Relaxed surfaces of Ni2Co2As3Te2 (R3m)

Miller indices refer to the conventional cell with roughly a = 3.6 Å, c = 41.7 Å. A slab's termination, or an adsorbate's site, needn't be the most stable one. Unless it was free, the lattice is the bulk crystal's, which may come from another functional.

A (0001) slab (3 As, 2 Co, 2 Ni and 2 Te atoms), relaxed in RPBE:
9
Lattice="3.6257 0 0 -1.8128 3.1399 0 0 0 24.7" pbc="T T F"
Te 0 0 7.066
Co 0 2.093 8.555
As 1.813 1.047 9.686
Ni 0 2.093 11.068
As 0 0 12.348
Ni 0 2.093 13.628
As 1.813 1.047 15.01
Co 0 2.093 16.141
Te 0 0 17.631

A (0001) slab with O added as an adsorbate (9 As, 6 Co, 6 Ni, 1 O and 6 Te atoms), relaxed in RPBE with the first 18 atoms held:
28
Lattice="0 6.2799 0 -5.4385 3.1399 0 0 0 24.7" pbc="T T F"
Te 0 0 5.816
Te -1.813 3.14 5.816
Te -3.626 6.28 5.816
Co -3.626 2.093 7.305
Co 0 2.093 7.305
Co -1.813 5.233 7.305
As -1.813 1.047 8.436
As -3.626 4.187 8.436
As 0 4.187 8.436
Ni -3.626 2.093 9.818
Ni 0 2.093 9.818
Ni -1.813 5.233 9.818
As 0 0 11.098
As -1.813 3.14 11.098
As -3.626 6.28 11.098
Ni -3.626 2.093 12.378
Ni 0 2.093 12.378
Ni -1.813 5.233 12.378
As -0.006 4.19 13.459
As -1.788 1.08 14.018
As -3.642 4.148 14.018
Co -5.418 5.537 14.892
Co -3.879 8.203 14.892
Co -1.599 5.11 14.951
Te -3.468 6.189 16.387
Te -1.577 3.192 16.657
Te -5.366 9.189 16.657
O -0.363 4.396 17.834

A (0001) slab with O added as an adsorbate (9 As, 6 Co, 6 Ni, 1 O and 6 Te atoms), relaxed in RPBE with the first 18 atoms held:
28
Lattice="0 6.2799 0 -5.4385 3.1399 0 0 0 24.7" pbc="T T F"
Te 0 0 5.816
Te -1.813 3.14 5.816
Te -3.626 6.28 5.816
Co -3.626 2.093 7.305
Co 0 2.093 7.305
Co -1.813 5.233 7.305
As -1.813 1.047 8.436
As -3.626 4.187 8.436
As 0 4.187 8.436
Ni -3.626 2.093 9.818
Ni 0 2.093 9.818
Ni -1.813 5.233 9.818
As 0 0 11.098
As -1.813 3.14 11.098
As -3.626 6.28 11.098
Ni -3.626 2.093 12.378
Ni 0 2.093 12.378
Ni -1.813 5.233 12.378
As -1.813 1.059 13.707
As -3.615 4.18 13.707
As -0.01 4.18 13.707
Co -5.379 5.199 14.921
Co -1.812 5.3 14.92
Co -3.683 8.34 14.92
Te -1.812 3.139 16.197
Te 0 0 16.412
Te -3.625 6.28 16.412
O -1.814 3.14 18.044

A (0001) slab (9 As, 6 Co, 6 Ni and 6 Te atoms), relaxed in RPBE with the first 18 atoms held:
27
Lattice="0 6.2799 0 -5.4385 3.1399 0 0 0 24.7" pbc="T T F"
Te 0 0 5.816
Te -1.813 3.14 5.816
Te -3.626 6.28 5.816
Co -3.626 2.093 7.305
Co 0 2.093 7.305
Co -1.813 5.233 7.305
As -1.813 1.047 8.436
As -3.626 4.187 8.436
As 0 4.187 8.436
Ni -3.626 2.093 9.818
Ni 0 2.093 9.818
Ni -1.813 5.233 9.818
As 0 0 11.098
As -1.813 3.14 11.098
As -3.626 6.28 11.098
Ni -3.626 2.093 12.378
Ni 0 2.093 12.378
Ni -1.813 5.233 12.378
As -1.813 1.047 13.748
As -3.626 4.187 13.748
As 0 4.187 13.748
Co -3.626 2.094 14.895
Co 0 2.093 14.895
Co -1.813 5.234 14.895
Te 0 0 16.381
Te -1.813 3.14 16.381
Te -3.626 6.28 16.381

A (0001) slab with O2H added as an adsorbate (9 As, 6 Co, 1 H, 6 Ni, 2 O and 6 Te atoms), relaxed in RPBE with the first 18 atoms held:
30
Lattice="0 6.2799 0 -5.4385 3.1399 0 0 0 24.7" pbc="T T F"
Te 0 0 5.816
Te -1.813 3.14 5.816
Te -3.626 6.28 5.816
Co -3.626 2.093 7.305
Co 0 2.093 7.305
Co -1.813 5.233 7.305
As -1.813 1.047 8.436
As -3.626 4.187 8.436
As 0 4.187 8.436
Ni -3.626 2.093 9.818
Ni 0 2.093 9.818
Ni -1.813 5.233 9.818
As 0 0 11.098
As -1.813 3.14 11.098
As -3.626 6.28 11.098
Ni -3.626 2.093 12.378
Ni 0 2.093 12.378
Ni -1.813 5.233 12.378
As -3.614 4.182 13.474
As -1.807 1.08 13.921
As -0.028 4.172 13.914
Co -5.212 5.11 14.863
Co -3.643 2.311 14.955
Co -2.014 5.141 14.97
Te -0.158 6.282 16.394
Te -3.711 6.433 16.398
Te -1.887 3.185 16.586
O -3.202 4.054 18.142
O -3.115 3.247 19.365
H -2.523 3.808 19.905

A (0001) slab with O2H added as an adsorbate (9 As, 6 Co, 1 H, 6 Ni, 2 O and 6 Te atoms), relaxed in RPBE with the first 18 atoms held:
30
Lattice="0 6.2799 0 -5.4385 3.1399 0 0 0 24.7" pbc="T T F"
Te 0 0 5.816
Te -1.813 3.14 5.816
Te -3.626 6.28 5.816
Co -3.626 2.093 7.305
Co 0 2.093 7.305
Co -1.813 5.233 7.305
As -1.813 1.047 8.436
As -3.626 4.187 8.436
As 0 4.187 8.436
Ni -3.626 2.093 9.818
Ni 0 2.093 9.818
Ni -1.813 5.233 9.818
As 0 0 11.098
As -1.813 3.14 11.098
As -3.626 6.28 11.098
Ni -3.626 2.093 12.378
Ni 0 2.093 12.378
Ni -1.813 5.233 12.378
As -3.633 4.205 13.626
As -5.425 7.327 13.603
As -1.817 7.314 13.622
Co -3.272 2.267 15.032
Co -0.28 2.294 15.003
Co -1.81 4.92 15.004
Te -5.419 3.14 16.03
Te -3.614 6.295 16.205
Te -1.774 3.174 16.77
O -0.292 5.941 18.179
O -4.689 3.393 19.001
H -5.132 4.205 19.323
